Relaxed structures: Zn0.375Cd0.625Se/Hg0.25Zn0.3125Cd0.4375S0.125Se0.875 on InP(001)

Each layer is strained to the substrate's lattice, and an alloy is one quasirandom cell.

Bulk Hg0.25Zn0.3125Cd0.4375S0.125Se0.875, strained in its (001) plane (7 Cd, 4 Hg, 2 S, 14 Se and 5 Zn atoms), relaxed in r2SCAN+rVV10:
32
Lattice="8.3226 0 0 0 8.3226 0 0 0 12.0634" pbc="T T T"
Cd 8.299 0.056 0.721
Cd 4.18 4.183 0.708
Hg 4.165 8.319 0.681
Cd 8.301 4.121 0.759
Se 2.074 0.001 2.287
Se 2.096 4.167 2.304
Se 6.223 0.115 2.367
Se 6.223 4.023 2.389
Cd 2.114 2.073 3.876
Zn 6.206 2.057 3.883
Hg 6.199 6.236 3.887
Cd 2.107 6.257 3.867
Se 8.221 1.979 5.302
Se 4.254 2.089 5.408
Se 0.029 6.331 5.451
Se 4.113 6.221 5.555
Zn 0.021 0.036 6.797
Zn 4.141 0.038 6.793
Cd 0.082 4.107 6.851
Zn 4.081 4.107 6.852
Se 6.24 8.32 8.075
Se 2.085 0.108 8.181
Se 6.129 4.18 8.164
S 2.205 4.045 8.27
Zn 2.116 2.121 9.617
Hg 6.251 2.059 9.724
Cd 2.155 6.208 9.677
Hg 6.177 6.283 9.754
Se 0.161 2.103 11.127
Se 4.031 2.103 11.15
Se 0.024 6.238 11.26
S 4.138 6.23 11.278

A superlattice of the two layers (27 Cd, 6 Hg, 2 S, 46 Se and 15 Zn atoms), relaxed in r2SCAN:
96
Lattice="8.3226 0 0 0 8.3226 0 0 0 36.1189" pbc="T T T"
Zn 8.287 0.095 0.848
Cd 4.191 0.08 0.906
Cd 4.199 4.071 0.902
Cd 8.284 4.078 0.88
Se 1.95 0.164 2.295
Se 6.373 0.146 2.369
Se 2.076 4.03 2.443
Se 6.247 4.044 2.526
Cd 2.027 6.303 3.763
Cd 6.29 6.305 3.849
Zn 2.04 2.05 3.87
Zn 6.284 2.045 3.914
Se 4.15 1.958 5.17
Se 0.012 2.08 5.302
Se 4.135 6.352 5.319
Se 0.024 6.24 5.454
Zn 0.003 0.032 6.693
Zn 4.147 0.031 6.684
Zn 0.009 4.127 6.709
Cd 4.158 4.115 6.701
Se 2.077 0.019 8.016
Se 6.237 0.016 8.003
Se 6.363 4.164 8.147
Se 1.963 4.164 8.158
Cd 2.032 2.038 9.68
Cd 6.292 2.036 9.676
Cd 2.031 6.307 9.686
Cd 6.291 6.306 9.684
Se 4.16 2.077 11.186
Se 4.159 6.249 11.228
Se 0.002 1.951 11.33
Se 0.001 6.384 11.374
Zn 0.011 0.033 12.835
Cd 4.144 0.024 12.813
Cd 0.012 4.148 12.767
Cd 4.139 4.14 12.792
Se 1.972 0.084 14.31
Se 6.343 0.095 14.266
Se 6.244 4.06 14.346
Se 2.067 4.074 14.397
Zn 6.275 2.055 15.733
Zn 2.044 2.055 15.774
Cd 6.264 6.261 15.765
Cd 2.032 6.266 15.86
Se 4.176 2.076 17.041
Se 8.301 2.07 17.134
Se 4.185 6.223 17.347
Se 8.269 6.236 17.436
Hg 4.224 0.102 18.8
Cd 4.207 4.043 18.811
Cd 8.241 0.093 18.882
Cd 8.263 4.051 18.88
Se 2.084 0.033 20.345
Se 2.095 4.118 20.364
Se 6.21 0.125 20.55
Se 6.213 3.988 20.532
Cd 2.116 6.25 21.876
Cd 2.102 2.063 21.981
Zn 6.207 2.06 22.045
Hg 6.191 6.209 21.999
Se 8.23 1.989 23.421
Se 4.235 2.09 23.509
Se 0.057 6.332 23.502
Se 4.083 6.219 23.617
Zn 0.024 0.024 24.863
Zn 4.137 0.029 24.856
Cd 0.085 4.135 24.939
Zn 4.08 4.117 24.919
Se 6.236 8.314 26.132
Se 2.09 0.101 26.244
Se 6.123 4.179 26.229
S 2.215 4.047 26.336
Zn 2.126 2.117 27.663
Cd 2.177 6.208 27.726
Hg 6.235 2.053 27.785
Hg 6.16 6.285 27.809
Se 0.168 2.1 29.148
Se 4.022 2.097 29.219
Se 0.033 6.228 29.269
S 4.138 6.222 29.345
Cd 0.019 0.041 30.775
Cd 0.01 4.123 30.826
Cd 4.17 4.178 30.842
Hg 4.142 8.308 30.811
Se 6.268 0.118 32.402
Se 6.264 4.034 32.448
Se 2.078 4.197 32.426
Se 2.053 8.29 32.413
Cd 2.066 2.074 33.947
Zn 6.265 2.053 33.901
Hg 6.284 6.257 33.915
Cd 2.043 6.253 34.048
Se 4.292 2.077 35.322
Se 8.202 1.984 35.409
Se 4.184 6.236 35.548
Se 8.301 6.348 35.662
